Relaxed crystal structures

Ti2V3Si (P63/mmc), no spin, relaxed in r2SCAN:
{"group": "P6_3/mmc", "cell": {"a": 4.891, "c": 8.365}, "sites": [["Ti", "4f", "1/3", "2/3", 0.0535], ["Si", "2a", 0, 0, 0], ["V", "6h", 0.826, 0.652, 0.25]]}

Ti2Co3Al (P63/mmc), relaxed in r2SCAN:
{"group": "P6_3/mmc", "cell": {"a": 4.851, "c": 7.565}, "sites": [["Ti", "4f", "1/3", "2/3", 0.0561], ["Al", "2a", 0, 0, 0], ["Co", "6h", 0.8274, 0.6548, 0.25]]}
